Relaxed structures: amorphous SiO2/HfO2 with an oxide layer of 50% La and 50% Yb

Each slab has the added oxide between SiO2 below and HfO2 above. Learned potentials melted, quenched and relaxed it. DFT then relaxed only its middle, for up to 12 steps.

A slab (Hf24La4O108Si24Yb4), relaxed in r2SCAN:
164
Lattice="10.5 0 0 0 10.5 0 0 0 30" pbc="T T F"
O 4.485 0.013 5.141
O 4.401 7.62 5.204
O 4.502 2.638 5.688
Si 3.951 9.093 5.74
O 2.312 8.982 5.782
O 3.802 5.15 5.883
Si 5.057 1.201 6.138
O 6.688 1.162 6.303
O 2.048 3.235 6.516
Si 3.596 3.694 6.532
Si 4.222 6.594 6.485
O 0.42 6.954 6.918
Si 1.615 8.083 6.991
O 10.227 4.294 7.141
O 8.996 0.065 7.19
O 5.656 6.439 7.227
O 4.698 9.013 7.204
O 8.428 6.353 7.417
O 2.917 7.122 7.399
Si 7.608 0.792 7.619
Si 0.862 3.185 7.616
O 4.47 0.941 7.656
Si 9.959 5.845 7.657
O 0.477 1.61 7.799
O 0.916 9.347 7.792
Si 10.395 0.1 8.053
O 4.059 3.789 8.079
Si 6.963 6.134 8.119
O 6.933 4.547 8.41
Si 5.059 10.08 8.352
O 8.03 2.126 8.491
O 6.671 10.283 8.518
O 1.39 3.783 9.043
Si 7.237 3.249 9.324
O 10.296 5.836 9.267
O 6.854 6.96 9.454
O 9.822 10.387 9.547
Si 4.335 3.281 9.601
O 5.814 2.594 9.703
O 4.264 10.017 9.779
O 3.331 2.06 9.987
Si 1.083 5.098 9.992
O 2.189 6.201 10.335
Si 3.416 0.631 10.675
O 8.154 3.41 10.673
O 4.3 4.431 10.703
O 1.863 0.106 10.836
O 7.874 8.813 10.796
Si 8.945 9.981 10.816
Si 6.947 7.473 10.973
O 8.139 0.791 11.289
O 5.381 7.7 11.382
O 0.596 4.588 11.491
Yb 3.78 6.105 11.697
O 10.176 9.347 11.79
Si 8.274 2.3 11.862
O 7.777 6.515 11.958
Si 1.196 9.901 12.115
O 4.048 0.626 12.173
O 9.725 2.252 12.611
O 2.176 8.764 12.723
La 9.81 6.803 12.778
O 7.097 2.624 12.926
Yb 4.664 9.13 12.874
Si 1.275 4.245 12.963
O 1.955 2.819 13.16
O 2.437 5.368 13.316
O 6.534 9.646 13.403
O 0.915 0.327 13.473
O 5.803 4.789 13.75
O 4.478 7.099 13.772
Si 10.091 1.281 13.887
O 0.031 4.738 13.938
O 8.816 0.316 14.087
Si 6.727 3.507 14.239
La 3.634 1.834 14.263
O 8.63 8.198 14.335
Si 7.787 9.605 14.371
Si 5.231 6.008 14.692
O 0.883 7.249 14.655
O 3.698 10.027 14.757
Hf 1.902 8.963 14.914
O 8.038 4.095 14.961
O 10.291 2.138 15.197
O 5.811 2.573 15.229
Hf 2.192 5.914 15.5
O 4.128 5.247 15.667
O 6.299 6.646 15.723
Hf 9.86 3.989 15.78
O 7.232 9.701 15.922
O 1.542 4.025 15.953
O 2.942 7.744 16.078
O 0.77 9.932 16.108
Yb 8.234 7.431 16.322
O 9.668 5.935 16.765
La 4.928 8.887 16.794
Yb 7.156 1.081 17.126
O 7.479 3.179 17.543
O 9.203 0.786 17.574
La 5.42 4.32 17.629
O 5.02 0.613 17.698
O 1.868 5.77 17.694
O 10.145 3.619 17.776
Hf 0.358 10.468 17.924
O 1.585 1.571 18.026
O 3.634 3.007 17.991
Hf 1.691 3.585 17.967
O 7.086 7.904 18.026
O 9.836 8.363 17.979
O 2.687 9.752 18.288
Hf 0.295 6.638 18.464
O 4.562 7.573 18.707
Hf 3.478 1.09 18.967
O 7.276 0.01 19.074
Hf 8.54 3.914 19.068
O 7.099 5.38 19.095
Hf 8.25 8.759 19.308
O 9.965 5.429 19.795
Hf 3.203 8.506 19.753
O 4.504 5.06 19.93
O 1.38 7.662 19.98
O 9.727 10.152 20.047
O 9.573 2.47 20.125
O 7.04 2.66 20.099
O 1.754 3.72 20.057
Hf 5.811 6.611 20.084
Hf 8.174 1.053 20.438
O 1.793 0.853 20.554
O 4.287 2.277 20.615
O 4.001 10.178 20.59
O 6.955 8.258 20.744
O 9.474 7.715 20.907
Hf 0.732 2.385 21.344
Hf 3.334 4.179 21.296
O 4.141 7.523 21.323
Hf 0.242 5.949 21.747
Hf 0.124 9.33 21.785
O 6.82 0.319 21.914
Hf 5.856 2.483 21.854
O 6.671 6.048 21.858
O 2.275 5.689 22.058
Hf 3.179 0.598 22.294
O 10.368 4.022 22.34
O 10.327 0.854 22.436
Hf 8.041 7.641 22.375
O 2.426 2.526 22.466
O 7.848 2.729 22.631
O 5.06 4.15 22.568
O 1.893 9.653 22.597
O 0.806 7.564 22.845
Hf 2.898 7.722 22.849
O 8.983 9.32 22.992
O 4.895 1.34 23.117
O 9.104 6.063 23.081
O 4.015 9.454 23.549
Hf 5.934 9.905 23.531
Hf 8.616 0.979 23.552
Hf 5.702 5.863 23.591
O 6.5 7.933 23.701
Hf 8.741 4.106 23.766
O 3.948 6.594 24.093
O 7.087 4.864 24.565
O 7.174 0.286 24.721
O 9.339 2.45 24.67

A slab (Hf24La4O108Si24Yb4), relaxed in r2SCAN:
164
Lattice="10.5 0 0 0 10.5 0 0 0 29" pbc="T T F"
O 0.985 2.749 5.076
O 1.237 5.369 5.202
O 4.037 5.784 5.274
O 2.121 0.061 5.45
O 2.299 7.861 5.427
O 10.129 0.573 5.45
O 9.185 4.072 5.658
Si 1.067 1.28 5.785
O 7.373 2.01 5.838
Si 0.334 4.105 5.773
O 6.572 4.59 5.761
Si 2.515 6.272 5.75
O 6.233 7.219 5.821
O 8.583 8.67 5.755
Si 5.492 5.781 6.087
Si 7.741 3.559 6.289
Si 1.964 9.177 6.325
O 6.373 9.893 6.295
Si 9.562 9.841 6.363
Si 7.108 8.425 6.454
Si 7.122 0.737 6.853
O 0.416 9.106 6.875
O 8.574 0.166 7.38
O 1.441 1.63 7.354
O 0.587 4.054 7.373
O 2.531 6.176 7.368
O 5.068 5.57 7.648
O 2.905 9.26 7.651
O 7.752 3.458 7.945
O 3.155 3.699 7.918
O 7.347 8.009 8.013
O 6.284 1.317 8.109
Si 1.657 3.068 8.09
Si 3.575 5.255 8.202
Si 6.735 2.635 9.005
Si 3.087 9.491 9.255
O 5.962 3.886 9.619
Si 7.249 7.786 9.593
O 4.479 10.301 9.606
O 1.306 3.229 9.694
O 3.864 5.373 9.797
O 6.053 6.726 9.851
O 3.063 7.974 9.862
O 1.835 10.276 9.969
O 6.89 9.324 10.074
Si 5.929 0.083 10.342
O 6.782 1.579 10.331
Si 5.442 5.289 10.296
O 8.55 7.31 10.362
O 1.457 5.789 10.577
Si 1.248 4.215 11.019
Si 2.236 7.143 11
O 9.823 10.119 11.232
Si 0.902 9.955 11.285
O 1.087 8.257 11.507
O 10.33 4.191 11.807
O 5.703 0.048 11.945
O 5.66 5.179 11.862
O 2.364 3.759 12.098
Yb 9.012 8.364 12.054
O 3.151 7.02 12.327
O 4.769 2.608 12.381
O 1.52 10.483 12.685
O 6.973 8.387 12.918
La 6.884 2.286 13.021
Si 3.469 3.133 13.114
Si 9.78 3.861 13.331
Si 6.005 9.641 13.268
La 5.228 6.613 13.449
O 8.187 4.243 13.479
O 9.928 2.268 13.553
Yb 2.408 8.687 13.61
O 4.577 9.05 13.806
O 10.019 7.966 13.881
O 3.895 4.473 14.132
O 2.846 2.071 14.163
O 6.525 0.219 14.334
O 10.404 4.834 14.507
Yb 0.921 1.165 14.6
O 5.649 2.661 15.033
Si 5.036 4.095 15.349
O 6.117 5.304 15.259
O 2.623 7.407 15.277
O 2.359 10.075 15.3
Si 9.813 8.183 15.468
Yb 8.351 5.131 15.59
La 4.471 0.61 15.688
La 1.804 5.232 15.868
O 8.27 7.848 15.932
O 10.486 9.62 15.877
O 0.979 2.739 16.103
O 0.291 7.191 16.387
O 8.267 3.341 16.481
O 4.05 4.053 16.624
Hf 1.771 8.7 16.736
O 3.521 9.506 17.51
O 8.703 5.92 17.686
O 5.519 1.273 17.772
O 2.777 1.555 17.927
O 2.793 6.998 17.949
Hf 7.767 7.729 17.916
O 9.671 1.342 17.979
Hf 0.918 2.511 17.995
O 5.971 6.623 17.978
O 6.299 9.173 18.212
Hf 8.166 2.855 18.326
O 6.211 3.659 18.284
O 2.116 4.16 18.331
Hf 4.31 2.957 18.353
Hf 4.555 8.046 18.461
O 10.022 3.795 18.697
O 1.133 9.623 18.677
O 8.97 8.953 18.826
Hf 9.857 0.036 19.425
Hf 2.727 0.148 19.403
Hf 5.976 0.269 19.422
Hf 6.175 5.265 19.526
Hf 9.467 5.52 19.509
Hf 2.641 5.683 19.49
O 4.296 4.379 19.732
O 7.811 1.198 19.796
O 1 1.379 19.946
O 7.915 4.218 19.9
O 0.798 6.401 19.949
O 7.796 6.781 19.944
O 4.354 9.485 19.888
O 4.366 1.557 19.996
O 4.375 6.798 20.031
O 2.607 0.275 21.607
O 6.115 0.278 21.605
O 9.617 0.278 21.6
O 2.604 5.527 21.609
O 6.114 5.532 21.605
O 9.611 5.531 21.611
O 2.609 2.799 21.807
O 6.112 2.803 21.797
O 9.61 2.805 21.799
O 2.619 8.052 21.804
O 6.119 8.055 21.795
O 9.622 8.053 21.803
Hf 0.858 1.685 22.09
Hf 4.362 1.687 22.092
Hf 7.863 1.687 22.086
Hf 0.868 6.935 22.097
Hf 4.368 6.938 22.09
Hf 7.868 6.938 22.091
Hf 2.61 4.27 23.192
Hf 6.113 4.272 23.186
Hf 9.611 4.271 23.192
Hf 2.619 9.521 23.192
Hf 6.121 9.52 23.187
Hf 9.621 9.523 23.188
O 0.863 0.309 23.561
O 4.365 0.312 23.56
O 7.872 0.312 23.556
O 0.856 3.119 23.619
O 4.364 3.122 23.617
O 7.86 3.121 23.615
O 0.862 5.56 23.569
O 4.361 5.562 23.558
O 7.859 5.564 23.564
O 0.873 8.368 23.624
O 4.374 8.37 23.619
O 7.868 8.371 23.617

A slab (Hf24La4O108Si24Yb4), relaxed in r2SCAN:
164
Lattice="10.5 0 0 0 10.5 0 0 0 29" pbc="T T F"
O 5.09 1.649 5.091
O 2.459 2.173 5.106
O 3.092 10.142 5.073
O 7.808 2.2 5.356
O 2.63 7.328 5.38
Si 3.602 1.123 5.576
O 6.095 4.151 5.617
O 10.441 2.784 5.67
O 9.418 0.23 5.834
Si 6.279 2.517 5.807
O 2.141 4.635 5.764
O 0.182 6.115 5.826
Si 3.26 8.761 5.923
Si 1.507 3.139 6.003
Si 9.194 1.832 6.132
O 4.846 8.746 6.147
Si 1.749 6.162 6.156
O 8.343 5.433 6.263
O 9.32 8.074 6.39
Si 6.777 5.261 6.607
O 6.265 6.781 6.563
O 7.219 9.412 6.686
Si 9.443 6.507 6.762
Si 8.832 9.543 6.787
Si 6.088 8.315 7.053
O 3.617 1.126 7.207
O 6.202 2.205 7.406
O 2.619 8.9 7.401
O 1.699 2.822 7.598
O 8.988 1.961 7.757
O 1.749 6.509 7.764
O 6.53 4.688 8.107
Si 3.077 2.262 8.234
O 4.138 3.494 8.334
O 9.324 9.931 8.285
O 9.465 6.393 8.393
Si 5.746 3.326 8.484
Si 2.61 7.685 8.476
O 5.972 8.357 8.686
O 3.969 6.852 8.789
Si 9.307 0.916 8.982
O 2.87 1.402 9.553
O 0.213 1.181 9.734
Si 4.981 7.725 9.778
O 1.772 8.146 9.789
O 8.098 1.087 10.037
O 6.083 2.873 9.979
Si 9.823 6.178 9.956
O 0.062 4.922 10.515
Si 1.6 1.271 10.565
O 4.074 8.83 10.597
Si 7.171 2.074 10.912
O 5.741 6.855 10.878
O 9.251 7.266 10.922
Si 2.492 8.877 11.06
O 1.915 10.352 11.318
O 1.851 2.593 11.437
O 8.093 3.238 11.609
O 6.285 1.335 12.007
O 2.205 7.985 12.383
Yb 0.254 3.649 12.452
O 6.364 5.028 12.52
Si 5.758 6.531 12.475
La 3.878 3.004 12.746
O 10.275 1.66 12.76
Si 7.691 4.137 12.939
O 4.229 6.433 13.049
O 9.03 4.98 13.233
La 8.925 7.645 13.232
O 6.581 7.587 13.362
O 9.222 9.851 13.597
Si 3.095 7.471 13.66
O 1.91 3.739 13.85
Si 10.216 0.585 13.943
O 4.313 1.002 13.991
Yb 6.47 1.009 14.062
O 7.116 3.15 14.085
O 3.838 8.728 14.367
O 1.214 10.491 14.399
O 2.221 6.662 14.744
O 4.528 3.709 14.752
Hf 2.985 0.107 15.193
O 9.653 1.401 15.246
O 6.897 5.773 15.547
O 9.391 7.289 15.561
O 6.682 9.931 15.649
Yb 2.653 3.924 15.828
La 5.671 7.73 15.897
Hf 6.163 3.95 15.957
O 6.273 1.893 16.106
Yb 0.881 7.377 16.203
O 2.842 1.715 16.421
O 8.508 3.917 16.468
Hf 8.6 5.91 16.84
O 2.872 9.278 16.763
Si 6.727 0.535 16.868
O 4.447 4.896 16.896
Hf 9.602 2.28 16.959
O 0.181 5.644 17.126
O 0.932 3.212 17.286
O 8.147 0.863 17.574
O 7.155 7.329 17.606
O 5.624 0.125 17.942
O 0.325 0.83 18.074
O 6.485 4.192 18.104
O 1.163 7.885 18.188
Hf 2.053 1.766 18.412
O 2.545 4.854 18.654
O 4.575 7.833 18.655
Hf 2.844 8.851 18.66
Hf 4.435 4.595 18.854
O 4.103 2.643 18.969
O 9.24 3.052 19.026
Hf 0.527 4.508 18.971
O 9.009 5.681 19.002
O 3.221 0.219 19.265
Hf 6.534 7.849 19.407
O 8.584 8.594 19.449
Hf 7.691 4.179 19.634
La 9.183 0.437 19.697
Hf 5.121 0.972 19.672
Hf 10.338 7.701 19.715
O 1.263 2.751 19.968
O 6.377 5.926 20.119
O 6.58 2.423 20.167
O 0.882 6.07 20.206
O 0.934 9.359 20.154
O 6.258 9.721 20.206
O 4.987 0.795 21.787
O 10.237 0.8 21.775
O 4.982 4.29 21.789
O 10.232 4.295 21.776
O 4.984 7.786 21.789
O 10.234 7.797 21.777
O 2.266 0.794 21.971
O 7.515 0.793 21.981
O 2.262 4.299 21.973
O 7.509 4.29 21.989
O 2.264 7.797 21.973
O 7.512 7.792 21.984
Hf 1.149 2.546 22.255
Hf 6.398 2.54 22.276
Hf 1.148 6.047 22.257
Hf 6.398 6.041 22.275
Hf 1.149 9.547 22.257
Hf 6.401 9.542 22.271
Hf 3.732 0.793 23.368
Hf 8.99 0.794 23.366
Hf 3.731 4.294 23.369
Hf 8.989 4.291 23.368
Hf 3.731 7.793 23.369
Hf 8.988 7.793 23.367
O 5.028 2.54 23.748
O 10.285 2.546 23.733
O 5.029 6.039 23.748
O 10.284 6.044 23.734
O 5.027 9.543 23.738
O 10.283 9.549 23.732
O 2.585 2.546 23.784
O 7.842 2.54 23.801
O 2.585 6.047 23.789
O 7.843 6.044 23.797
O 2.584 9.545 23.792
O 7.842 9.544 23.797

A slab (Hf24La4O108Si24Yb4), relaxed in r2SCAN:
164
Lattice="10.5 0 0 0 10.5 0 0 0 29" pbc="T T F"
O 4.387 8.602 5.12
O 2.157 7.042 5.26
O 7.006 9.18 5.285
O 1.742 9.541 5.338
O 4.971 0.527 5.53
O 9.665 8.575 5.547
Si 2.89 8.423 5.695
Si 5.517 9.542 5.836
O 10.315 5.756 5.939
O 5.868 2.868 5.974
O 2.182 4.626 5.999
O 7.888 6.806 6.043
O 10.125 0.453 6.067
O 8.047 4.34 6.144
Si 8.16 8.385 6.118
Si 1.388 6 6.237
Si 0.329 9.527 6.157
O 3.144 2.26 6.283
Si 4.702 1.822 6.441
O 0.4 2.81 6.458
Si 8.85 5.644 6.608
Si 1.938 3.24 6.762
Si 7.188 3.207 6.866
Si 9.874 1.693 7.039
O 8.286 2.009 7.022
O 3.113 8.473 7.312
O 5.635 9.435 7.45
O 8.072 8.752 7.713
O 0.643 9.047 7.695
O 1.496 6.551 7.768
O 4.987 1.571 8.034
O 8.966 5.626 8.232
Si 1.843 8.073 8.236
O 1.97 3.516 8.347
O 6.578 3.609 8.336
O 10.328 1.296 8.524
Si 6.776 9.222 8.577
Si 5.489 2.698 9.086
O 7.194 0.187 9.15
O 4.319 3.711 9.548
Si 2.715 3.808 9.774
Si 8.966 5.636 9.819
O 1.905 7.893 9.849
O 6.175 8.445 9.849
Si 10.45 0.956 10.108
O 8.625 4.156 10.328
O 2.368 5.296 10.274
O 6.128 2.009 10.379
O 10.387 6.169 10.356
O 7.811 6.506 10.54
O 9.137 0.175 10.62
Si 7.532 0.805 10.65
O 10.444 2.439 10.748
Si 1.421 6.54 10.686
O 1.373 0.43 10.785
O 2.494 2.795 11.022
Si 5.856 8.989 11.368
Si 9.204 3.167 11.451
O 8.031 2.07 11.747
O 4.309 8.944 11.651
O 6.58 10.425 11.677
Si 2.098 1.468 11.892
Si 7.397 6.588 12.094
O 1.505 6.818 12.285
O 6.7 8.014 12.381
O 6.286 5.42 12.51
O 3.522 1.047 12.629
La 5.454 2.421 12.612
O 9.775 3.881 12.741
Yb 2.997 8.247 13.049
O 8.655 6.664 13.087
O 1.232 1.543 13.276
O 4.064 4.388 13.624
Si 5.164 5.592 13.722
Yb 10.455 5.663 13.778
O 4.501 7.047 13.825
O 8.884 0.088 14.293
O 6.588 1.621 14.262
Yb 8.629 8.404 14.48
La 9.979 2.364 14.716
Yb 2.79 0.891 14.801
O 3.152 9.361 14.807
O 1.317 4.411 14.919
O 0.053 7.499 14.935
Si 7.464 0.503 15.026
O 8.94 4.43 15.092
O 5.871 5.286 15.145
O 6.71 9.593 15.223
Hf 3.11 4.37 15.548
O 4.073 2.456 15.816
O 7.791 7.168 15.953
O 1.279 1.664 16.144
Hf 7.569 5.192 16.198
La 4.958 7.99 16.239
O 8.09 1.376 16.313
O 3.211 6.166 16.277
La 1.15 7.342 16.972
O 9.235 5.693 17.538
O 6.572 3.661 17.597
O 2.976 8.759 17.607
O 2.87 3.762 17.663
Hf 4.656 2.456 17.814
O 6.425 6.187 17.763
O 9.717 8.587 17.756
O 6.565 8.804 17.833
O 9.905 3.03 17.919
Hf 1.34 2.222 18.055
Hf 8.004 2.164 18.146
Hf 8.055 7.401 18.138
O 3.252 1.172 18.395
O 6.075 1.169 18.37
O 0.884 0.522 18.913
O 1.118 5.827 18.939
O 8.411 0.581 19.236
Hf 9.816 4.753 19.245
Hf 2.807 9.812 19.218
Hf 2.862 4.927 19.407
Hf 6.281 4.99 19.366
Hf 9.95 9.727 19.367
Hf 6.5 9.969 19.358
O 4.497 5.969 19.491
O 4.67 3.431 19.66
O 8.118 5.996 19.701
O 1.229 3.408 19.808
O 8.093 3.444 19.788
O 1.182 8.672 19.84
O 4.658 9.215 19.813
O 8.132 8.657 19.861
O 2.902 4.637 21.459
O 6.404 4.633 21.459
O 9.902 4.636 21.458
O 2.909 9.882 21.454
O 6.403 9.885 21.457
O 9.91 9.887 21.454
O 2.905 2.108 21.645
O 6.401 2.108 21.65
O 6.407 7.355 21.647
O 9.903 2.111 21.652
O 2.903 7.357 21.655
O 9.899 7.359 21.653
Hf 1.154 3.226 21.938
Hf 4.652 3.228 21.94
Hf 8.151 3.226 21.94
Hf 1.152 8.473 21.938
Hf 4.656 8.474 21.939
Hf 8.152 8.475 21.938
Hf 2.905 0.638 23.036
Hf 6.402 0.64 23.041
Hf 9.904 0.638 23.038
Hf 2.9 5.887 23.045
Hf 6.403 5.889 23.042
Hf 9.898 5.888 23.043
O 1.15 4.592 23.414
O 4.65 4.596 23.415
O 8.151 4.596 23.413
O 1.157 9.842 23.409
O 4.657 9.845 23.411
O 8.157 9.848 23.406
O 1.157 1.784 23.461
O 4.651 1.789 23.468
O 8.151 1.788 23.467
O 1.147 7.034 23.467
O 4.656 7.037 23.466
O 8.149 7.04 23.473

A slab (Hf24La4O108Si24Yb4), relaxed in r2SCAN:
164
Lattice="10.5 0 0 0 10.5 0 0 0 29" pbc="T T F"
O 1.002 2.716 5.21
O 2.278 7.878 5.231
O 2.104 0.169 5.272
O 9.487 4.816 5.327
O 1.642 5.239 5.338
O 3.65 2.209 5.475
O 10.461 9.365 5.534
Si 2.14 1.703 5.824
Si 0.465 4.179 5.752
Si 1.547 9.244 5.813
O 4.192 6.049 5.917
Si 2.596 6.413 5.936
O 9.032 7.354 5.917
O 7.857 9.764 5.88
O 6.905 5.936 5.975
O 5.622 3.816 6.074
O 6.033 1.217 6.246
Si 8.516 5.862 6.188
Si 9.152 8.893 6.346
Si 4.952 2.414 6.422
Si 5.515 5.344 6.589
Si 6.982 0.121 6.949
O 0.287 3.91 7.342
O 1.738 9.137 7.417
O 2.01 1.713 7.46
O 2.138 6.531 7.491
O 8.753 5.523 7.752
O 6.092 9.52 7.779
O 8.085 0.843 7.932
O 4.447 2.524 7.973
O 9.304 9.105 7.981
O 5.449 5.414 8.225
O 3.814 0.083 8.34
Si 2.284 7.912 8.314
Si 9.769 4.477 8.442
Si 3.244 1.565 8.503
O 3.886 8.082 8.562
Si 4.805 9.402 8.749
Si 8.788 10.217 9.014
O 8.926 3.413 9.369
O 0.208 5.399 9.409
Si 5.758 5.836 9.743
O 6.619 7.219 9.747
O 1.591 8.277 9.689
O 10.17 10.349 9.892
O 2.966 1.873 10.069
O 7.817 9.551 10.128
O 6.867 1.825 10.241
O 6.724 4.63 10.229
Si 7.603 3.296 10.31
O 5.261 9.429 10.305
Si 6.617 8.591 10.634
Si 0.487 9.077 10.551
O 4.501 6.029 10.741
Si 0.348 6.108 10.851
O 10.138 7.673 10.901
O 1.884 6.173 11.339
Si 3.367 2.369 11.602
O 3.197 3.97 11.604
O 9.838 5.335 11.831
Si 3.331 5.554 11.819
O 1.174 9.739 11.828
Si 6.535 1.773 11.913
O 4.953 2.109 11.937
O 7.724 3.092 11.974
O 6.684 8.169 12.182
O 2.434 1.711 12.727
O 6.98 0.777 13.043
La 8.744 7.151 12.97
Yb 9.431 3.758 13.26
O 3.718 6.027 13.319
Si 1.518 9.262 13.35
O 3.071 8.9 13.517
O 0.46 8.025 13.618
O 0.969 3.909 13.757
La 5.033 8.127 13.918
O 8.357 5.237 14.188
Hf 1.297 1.981 14.387
O 1.094 10.33 14.51
O 9.722 2.107 14.579
O 8.216 8.157 14.93
La 2.119 5.085 15.358
La 7.661 1.089 15.456
Yb 10.322 8.536 15.611
O 2.336 2.872 15.731
O 6.231 9.496 15.74
O 6.481 3.148 15.911
O 6.135 6.856 15.9
Yb 7.378 4.989 16.033
O 0.295 6.502 16.064
Si 7.148 8.183 16.271
O 9.367 10.194 16.37
O 8.475 7.741 17.321
O 3.665 5.172 17.457
O 8.918 4.762 17.635
O 6.341 1.111 17.73
O 3.792 1.188 17.712
Yb 5.053 3.02 17.674
O 3.713 8.365 17.697
O 0.661 8.534 17.799
O 0.971 1.515 17.925
O 8.934 1.66 17.858
O 0.985 4.772 17.864
O 6.236 5.025 17.909
O 6.278 8.377 17.881
Hf 10.245 6.486 17.991
Hf 4.909 6.653 18.126
Hf 4.942 10.089 18.145
Hf 10.209 10.436 18.122
Hf 10.219 3.169 18.339
Hf 2.489 1.41 19.292
Hf 7.533 1.398 19.328
O 3.52 3.192 19.313
Hf 2.459 4.882 19.285
Hf 2.29 8.416 19.273
Hf 7.605 4.851 19.384
Hf 7.658 8.255 19.375
O 8.702 10.017 19.356
O 8.804 6.574 19.544
O 3.525 6.644 19.584
O 3.514 10.073 19.593
O 6.287 3.067 19.661
O 1.015 6.664 19.654
O 8.818 3.231 19.755
O 6.229 6.672 19.798
O 1.033 10.146 19.776
O 6.207 10.126 19.797
O 1.048 3.168 19.852
O 2.156 1.388 21.432
O 7.403 1.384 21.42
O 2.159 4.885 21.439
O 7.406 4.891 21.423
O 2.156 8.381 21.432
O 7.404 8.382 21.427
O 4.876 1.376 21.621
O 10.131 1.386 21.622
O 4.881 4.879 21.629
O 10.133 4.883 21.626
O 4.88 8.377 21.627
O 10.131 8.384 21.62
Hf 0.749 3.134 21.921
Hf 5.992 3.128 21.904
Hf 0.75 6.634 21.917
Hf 5.998 6.629 21.915
Hf 0.747 10.133 21.912
Hf 5.993 10.129 21.91
Hf 3.412 1.375 23.017
Hf 8.659 1.383 23.006
Hf 3.415 4.876 23.022
Hf 8.659 4.883 23.009
Hf 3.412 8.375 23.018
Hf 8.662 8.383 23.009
O 2.12 3.128 23.396
O 4.563 3.123 23.44
O 7.367 3.135 23.372
O 9.807 3.132 23.442
O 2.12 6.635 23.394
O 4.563 6.625 23.445
O 7.369 6.634 23.388
O 9.809 6.635 23.436
O 2.12 10.133 23.384
O 4.563 10.125 23.442
O 7.368 10.139 23.378
O 9.809 10.133 23.435

A slab (Hf24La4O108Si24Yb4), relaxed in r2SCAN:
164
Lattice="10.5 0 0 0 10.5 0 0 0 29" pbc="T T F"
O 3.56 4.599 5.043
O 1.228 3.155 5.246
O 6.222 5.467 5.297
O 5.62 2.829 5.369
O 1.014 5.761 5.396
O 0.452 0.403 5.64
Si 5.069 4.354 5.689
Si 2.032 4.522 5.694
O 8.871 6.285 5.71
O 6.392 0.08 5.754
O 6.923 8.059 5.818
O 0.21 8.219 5.9
Si 7.275 6.494 6.052
Si 0.953 1.858 6.207
Si 10.4 6.647 6.197
Si 6.131 1.59 6.321
Si 7.186 9.444 6.633
Si 10.399 9.663 6.573
O 8.786 9.761 6.743
O 2.431 1.623 6.816
O 7.603 1.926 6.88
O 10.278 2.245 7.261
O 4.848 4.446 7.296
O 2.263 4.556 7.306
O 5.017 1.381 7.474
O 8.531 4.134 7.636
O 7.056 6.276 7.643
Si 8.781 2.547 7.768
O 0.083 6.417 7.807
Si 3.51 1.493 8.008
O 0.661 9.747 8.018
O 6.623 9.384 8.168
Si 3.548 4.322 8.265
Si 7.683 5.137 8.574
O 3.064 0.186 8.818
O 3.448 2.837 8.913
Si 10.088 6.559 9.332
Si 1.65 10.045 9.312
O 8.634 2.294 9.393
O 6.711 4.087 9.412
O 6.293 1.344 9.53
O 3.786 5.236 9.533
O 8.754 5.694 9.628
Si 6.433 10.226 9.568
O 9.678 8.076 9.725
Si 7.126 2.622 10.04
O 2.429 8.826 10.208
O 0.738 5.896 10.251
O 5.09 9.808 10.339
O 7.819 9.95 10.363
O 0.933 0.351 10.506
O 4.655 7.361 10.545
Si 8.586 8.617 10.844
Si 3.998 8.768 10.892
Si 4.262 5.846 10.952
O 7.621 7.491 11.37
O 7.023 2.622 11.634
O 5.398 5.235 11.849
Si 1.304 5.919 11.755
O 2.888 5.965 11.818
O 9.577 9.117 12.076
Yb 1.596 9.735 12.282
O 3.622 9.03 12.447
La 10.454 2.3 12.508
O 0.802 7.304 12.475
O 0.865 4.678 12.688
Yb 7.001 6.153 12.881
Si 7.207 2.801 13.247
Si 10.019 8.024 13.211
O 1.643 1.004 13.255
O 7.812 4.283 13.508
O 8.481 1.858 13.646
O 8.976 7.043 13.832
O 0.363 9.092 14.11
O 5.921 2.535 14.228
O 6.237 7.217 14.533
O 0.393 2.917 14.642
Hf 1.509 4.779 14.722
O 2.829 6.238 15.106
La 4.252 8.156 15.078
Yb 2.131 1.519 15.307
O 2.732 3.561 15.59
Si 0.726 9.22 15.731
O 2.322 9.55 15.724
O 4.246 1.046 15.786
Si 5.541 2.043 15.804
La 8.836 3.243 15.786
Yb 8.085 7.388 15.792
O 0.085 5.196 16.015
O 0.211 0.243 16.14
O 6.98 1.478 16.288
O 7.675 5.189 16.321
O 10.417 8.011 16.372
O 7.485 9.214 16.535
O 5.266 3.251 16.854
La 3.671 5.039 17.274
O 4.496 8.737 17.386
Hf 7.394 0.116 17.801
O 2.05 1.552 17.76
O 9.024 1.719 17.792
O 5.582 6.372 17.848
O 1.971 6.798 17.847
Hf 0.184 5.9 17.879
O 8.739 6.909 17.941
Hf 3.58 10.39 18.071
Hf 0.228 0.509 18.16
O 5.421 0.706 18.24
Hf 7.307 5.403 18.234
O 1.356 4.328 18.487
O 9.239 4.466 18.584
O 1.571 9.603 18.558
O 9.267 9.813 18.756
O 3.882 3.74 19.238
Hf 5.276 7.87 19.235
O 6.894 9.095 19.241
Hf 5.379 2.415 19.323
O 6.918 3.751 19.262
Hf 2.131 2.806 19.431
Hf 8.752 2.769 19.495
Hf 2.113 7.887 19.48
Hf 8.654 8.101 19.526
O 3.765 9.185 19.691
O 0.143 7.042 19.814
O 3.598 1.334 19.899
O 7.269 1.393 19.904
O 0.189 1.753 19.855
O 3.694 6.657 19.935
O 7.153 6.656 19.957
O 1.912 2.638 21.558
O 5.415 2.642 21.555
O 8.906 2.644 21.559
O 1.928 7.887 21.551
O 5.421 7.891 21.551
O 8.914 7.892 21.557
O 1.917 0.112 21.747
O 5.421 0.115 21.746
O 8.919 0.114 21.749
O 1.92 5.36 21.75
O 5.42 5.362 21.753
O 8.92 5.366 21.76
Hf 0.168 1.228 22.04
Hf 3.669 1.229 22.035
Hf 7.168 1.234 22.038
Hf 0.173 6.475 22.04
Hf 3.672 6.478 22.037
Hf 7.169 6.481 22.043
Hf 1.918 3.892 23.143
Hf 5.417 3.892 23.143
Hf 8.916 3.893 23.147
Hf 1.923 9.14 23.136
Hf 5.421 9.143 23.135
Hf 8.92 9.145 23.14
O 0.162 2.596 23.513
O 3.667 2.598 23.51
O 7.161 2.6 23.515
O 0.177 7.846 23.507
O 3.676 7.849 23.508
O 7.166 7.851 23.515
O 0.172 5.038 23.573
O 3.666 5.042 23.568
O 7.167 5.043 23.572
O 0.17 10.287 23.566
O 3.67 10.291 23.56
O 7.172 10.294 23.563
